Relaxed point defects in Cd4Te2SeS (I-42m)

Each is one defect in a periodic cell, named by the atoms that it adds and removes. Nearby atoms may have rearranged, and its site needn't be the most stable one. Unless it was free, the lattice is the bulk crystal's, which may come from another functional.

N in place of one Te atom (Cd24NS6Se6Te11, charge +1), relaxed in r2SCAN+rVV10:
48
Lattice="3.1312 -9.3936 -6.211 3.1312 9.3936 -6.211 9.3936 -3.1312 6.211" pbc="T T T"
Te 6.255 -3.016 -9.404
Cd 7.497 1.52 -8.226
Cd 7.853 -4.588 -7.727
Cd 4.678 -1.632 -7.512
Cd 11.158 -1.566 -7.401
Cd 4.379 5.029 -7.204
S 6.233 0.087 -6.394
S 6.538 -6.131 -6.193
Se 9.389 -3.07 -6.171
S 6.196 6.367 -6.166
Se 3.197 -3.274 -6.02
Se 3.594 -8.544 -5.403
Cd 10.672 1.559 -5.008
Cd 7.592 -1.52 -4.889
Cd 7.75 4.736 -4.879
Cd 7.958 -7.749 -4.837
Cd 11.028 -4.645 -4.796
Cd 4.753 1.458 -4.829
Cd 4.628 -5.291 -4.659
Cd 4.97 8.005 -4.567
Cd 13.88 -0.97 -4.327
N 3.554 -7.141 -4.01
Te 6.074 -3.282 -3.244
Te 9.265 -0.036 -3.175
Te 12.528 2.951 -3.236
Te 6.245 3.131 -3.15
Te 9.489 -6.19 -3.07
Te 12.604 -3.084 -3.063
Te 3.064 0.016 -3.096
Te 9.371 6.263 -3.11
Te 6.605 -9.294 -2.919
Cd 10.429 4.089 -1.843
Cd 7.775 -4.64 -1.483
Cd 4.632 -1.658 -1.506
Cd 10.796 -1.664 -1.495
Cd 10.959 -7.804 -1.352
Cd 7.733 1.513 -1.405
Cd 1.845 1.788 -1.301
Se 5.996 -6.258 -0.277
S 9.353 -3.195 -0.034
Se 6.253 -0.147 0.008
Se 12.435 -0.08 0.004
S 9.389 -9.246 0.11
S 9.27 3.007 0.057
Cd 10.923 -4.665 1.36
Cd 7.962 -1.649 1.436
Cd 10.876 1.558 1.493
Te 9.398 -0.046 3.217

N in place of one Te atom (Cd24NS6Se6Te11, charge +3), loosely relaxed in r2SCAN+rVV10:
48
Lattice="3.1312 -9.3936 -6.211 3.1312 9.3936 -6.211 9.3936 -3.1312 6.211" pbc="T T T"
Se 6.318 0.091 -12.267
Te 6.296 -3.088 -9.318
Te 9.465 -0.116 -9.271
N 5.448 2.329 -8.525
Cd 4.614 -1.365 -7.994
Cd 7.764 -4.85 -7.709
Cd 4.879 4.387 -7.737
Cd 8.341 1.595 -7.511
Cd 11.225 -1.465 -7.448
S 5.755 1.181 -7.403
Se 9.431 -3.222 -6.369
S 6.296 -6.333 -6.232
S 12.728 -0.009 -5.981
Se 9.519 3.211 -5.958
Cd 4.997 -4.442 -5.273
Cd 10.977 -4.893 -4.995
Cd 4.625 1.831 -4.911
Cd 4.792 7.692 -4.919
Cd 7.814 -7.778 -4.74
Cd 7.78 4.93 -4.735
Cd 11.175 1.51 -4.646
Cd 14.218 -1.493 -4.403
Cd 8.239 -2.194 -4.332
Te 12.176 -3.041 -3.244
Te 3.257 0.07 -3.226
Te 6.33 3.127 -3.183
Te 9.464 -6.3 -3.064
Te 9.326 0.025 -3.145
Te 6.113 -3.351 -3.005
Te 9.477 6.245 -2.977
Cd 4.6 -1.57 -1.415
Cd 1.64 1.531 -1.438
Cd 7.78 1.549 -1.373
Cd 10.965 -7.933 -1.332
Cd 7.945 -4.737 -1.342
Cd 10.744 -1.591 -1.293
Cd 11.09 4.643 -1.327
Se 12.565 -6.107 -0.139
S 3.13 -3.242 -0.129
Se 12.312 0.126 -0.06
S 9.419 3.082 -0.113
Se 6.215 -0.045 0.043
S 9.335 -3.16 0.076
Cd 10.959 -4.617 1.427
Cd 7.847 -1.607 1.471
Cd 10.821 1.689 1.471
Te 9.414 -0.018 3.147
Te 9.628 -6.304 3.206

N in place of one Te atom (Cd24NS6Se6Te11, atomic moments summing to 0.5 μB), loosely relaxed in r2SCAN+rVV10:
48
Lattice="3.1312 -9.3936 -6.211 3.1312 9.3936 -6.211 9.3936 -3.1312 6.211" pbc="T T T"
Te 6.266 -3.013 -9.387
Cd 7.395 1.675 -8.187
Cd 7.839 -4.612 -7.709
Cd 4.913 4.447 -7.689
Cd 4.675 -1.582 -7.545
Cd 11.118 -1.526 -7.413
S 6.218 0.103 -6.364
S 6.509 -6.152 -6.186
Se 9.379 -3.07 -6.167
S 6.121 6.284 -6.236
Se 3.193 -3.246 -6.057
Se 3.505 -8.564 -5.423
Cd 10.727 1.627 -4.963
Cd 7.606 -1.481 -4.875
Cd 7.715 4.793 -4.887
Cd 7.896 -7.782 -4.789
Cd 11.034 -4.627 -4.782
Cd 4.698 1.477 -4.824
Cd 4.596 -5.256 -4.659
Cd 4.937 7.985 -4.658
N 3.552 -7.132 -4.051
Cd 13.881 -0.714 -4.129
Te 6.086 -3.259 -3.246
Te 9.302 -0.029 -3.154
Te 12.562 2.942 -3.155
Te 9.481 -6.199 -3.078
Te 12.622 -3.03 -3.104
Te 3.061 -0.002 -3.068
Te 6.247 3.13 -3.15
Te 9.37 6.263 -3.079
Te 6.474 -9.295 -2.896
Cd 10.46 4.088 -1.807
Cd 7.771 -4.643 -1.478
Cd 4.601 -1.709 -1.454
Cd 10.948 -7.826 -1.351
Cd 10.83 -1.678 -1.443
Cd 7.73 1.505 -1.402
Cd 1.793 1.747 -1.275
Se 6.006 -6.235 -0.232
S 9.34 -3.2 -0.013
Se 6.23 -0.143 0.024
Se 12.464 -0.054 -0.036
S 9.383 -9.245 0.13
S 9.261 3.007 0.07
Cd 10.897 -4.69 1.389
Cd 10.949 1.572 1.444
Cd 7.953 -1.637 1.456
Te 9.428 -0.015 3.19

N in place of one Te atom (Cd24NS6Se6Te11, charge +2, atomic moments summing to 0.7 μB), loosely relaxed in r2SCAN+rVV10:
48
Lattice="3.1312 -9.3936 -6.211 3.1312 9.3936 -6.211 9.3936 -3.1312 6.211" pbc="T T T"
Te 6.192 -3.088 -9.362
Cd 7.489 1.52 -8.119
Cd 7.874 -4.601 -7.704
Cd 4.682 -1.618 -7.493
Cd 11.127 -1.556 -7.479
Cd 4.375 5.005 -7.205
S 6.21 0.088 -6.356
S 6.514 -6.109 -6.18
Se 9.39 -3.044 -6.186
S 6.206 6.33 -6.17
Se 3.169 -3.256 -6.037
Se 3.763 -8.493 -5.314
Cd 10.694 1.515 -5.013
Cd 7.989 -7.715 -4.88
Cd 7.591 -1.526 -4.871
Cd 7.757 4.692 -4.878
Cd 11.037 -4.626 -4.832
Cd 4.72 1.454 -4.782
Cd 4.608 -5.188 -4.69
Cd 13.877 -1.014 -4.4
Cd 5.002 7.782 -4.435
N 3.627 -7.14 -4.018
Te 12.539 2.913 -3.254
Te 6.062 -3.26 -3.216
Te 9.271 -0.045 -3.177
Te 9.486 -6.16 -3.098
Te 12.637 -3.082 -3.08
Te 3.032 0.006 -3.06
Te 6.241 3.12 -3.14
Te 9.372 6.247 -3.137
Te 6.562 -9.252 -2.983
Cd 10.426 4.057 -1.887
Cd 7.771 -4.642 -1.493
Cd 10.804 -1.672 -1.512
Cd 4.631 -1.633 -1.475
Cd 10.947 -7.771 -1.391
Cd 7.745 1.51 -1.413
Cd 1.844 1.883 -1.378
Se 6.015 -6.284 -0.278
S 9.366 -3.207 -0.057
Se 6.264 -0.141 0.014
Se 12.437 -0.104 -0.001
S 9.274 3.014 0.038
S 9.411 -9.27 0.05
Cd 10.901 -4.658 1.379
Cd 7.965 -1.681 1.409
Cd 10.852 1.523 1.435
Te 9.358 -0.037 3.188

N in place of one Te atom (Cd48NS12Se12Te23, charge -1), relaxed in r2SCAN+rVV10:
96
Lattice="-9.3936 -9.3936 -6.211 9.3936 -9.3936 -6.211 6.2624 -6.2624 12.4219" pbc="T T T"
Se -0.027 -18.695 -12.283
Cd -1.291 -16.839 -10.621
N 0.001 -15.661 -9.319
Cd 1.182 -16.951 -8.016
Cd -1.182 -14.369 -8.021
Cd 4.71 -14.023 -7.603
S 0.019 -18.692 -6.337
Se 3.033 -15.686 -6.343
Se -3.026 -15.636 -6.349
S -0.009 -12.639 -6.342
S 6.272 -12.529 -6.201
Se -3.132 -9.409 -6.195
Cd 1.483 -20.222 -4.887
Cd -1.511 -17.255 -4.872
Cd 4.647 -17.243 -4.889
Cd -4.652 -14.092 -4.892
Cd 1.534 -14.049 -4.864
Cd -1.495 -11.119 -4.911
Cd 7.759 -14.083 -4.79
Cd -7.764 -10.993 -4.813
Cd 4.795 -10.95 -4.8
Cd -4.782 -7.817 -4.79
Cd 1.518 -7.801 -4.811
Te -0.027 -9.455 -3.16
Te 3.135 -18.807 -3.108
Te 6.231 -15.73 -3.106
Te 0.003 -15.646 -3.119
Te -3.155 -12.51 -3.119
Te 3.158 -12.523 -3.141
Te 9.383 -12.539 -3.115
Te -6.363 -9.331 -3.056
Te 6.351 -9.306 -3.146
Te -3.147 -6.265 -3.101
Te 3.129 -6.278 -3.101
Cd 4.654 -20.396 -1.352
Cd 1.612 -17.178 -1.412
Cd 4.653 -14.151 -1.415
Cd -1.626 -14.137 -1.42
Cd -4.7 -10.886 -1.424
Cd 1.611 -10.931 -1.431
Cd 7.863 -10.893 -1.407
Cd -1.617 -7.906 -1.437
Cd 4.688 -7.899 -1.399
Cd 1.61 -4.668 -1.399
Cd 7.817 -17.256 -1.331
S 3.128 -15.658 0.012
S 9.38 -15.675 -0.005
Se -0.007 -12.529 0.002
Se 6.263 -12.532 0.009
Se 12.505 -12.529 -0.003
S -3.149 -9.397 -0.006
S 3.128 -9.412 -0.009
Se -0.012 -6.298 -0.004
S 3.142 -3.154 0.006
S 3.235 -21.932 0.126
Se 6.282 -18.893 0.131
Cd 1.638 -20.393 1.418
Cd -1.612 -17.173 1.424
Cd 4.637 -17.219 1.408
Cd 10.868 -17.22 1.427
Cd 1.608 -14.14 1.427
Cd 7.893 -14.134 1.433
Cd -1.635 -10.917 1.418
Cd 4.638 -10.928 1.424
Cd 1.609 -7.899 1.418
Cd 7.554 -20.739 1.801
Te 9.311 -18.882 3.06
Te 0.013 -15.676 3.143
Te 6.26 -15.658 3.113
Te 12.497 -15.683 3.125
Te -3.132 -12.547 3.133
Te 9.46 -12.51 3.103
Te -0.013 -9.409 3.135
Te 6.285 -9.384 3.084
Te 3.166 -6.258 3.065
Te 3.214 -18.874 3.154
Te 3.085 -12.498 3.159
Cd 1.567 -17.323 4.805
Cd 7.805 -17.303 4.804
Cd 4.73 -14.046 4.815
Cd 7.798 -11.017 4.79
Cd 4.737 -7.797 4.802
Cd 1.518 -4.768 4.788
Cd -1.522 -14.067 4.873
Cd 11.096 -13.993 4.881
Cd 1.416 -11.046 4.916
Se 9.409 -15.645 6.187
S 6.262 -12.515 6.216
Se 3.119 -9.406 6.218
Se 9.394 -9.395 6.223
S 6.251 -6.264 6.218
S -0.108 -12.525 6.347
Cd 4.746 -10.997 7.644
Cd 4.72 -4.744 7.637
Te 6.247 -9.362 9.367
Cd 4.681 -7.793 11.115
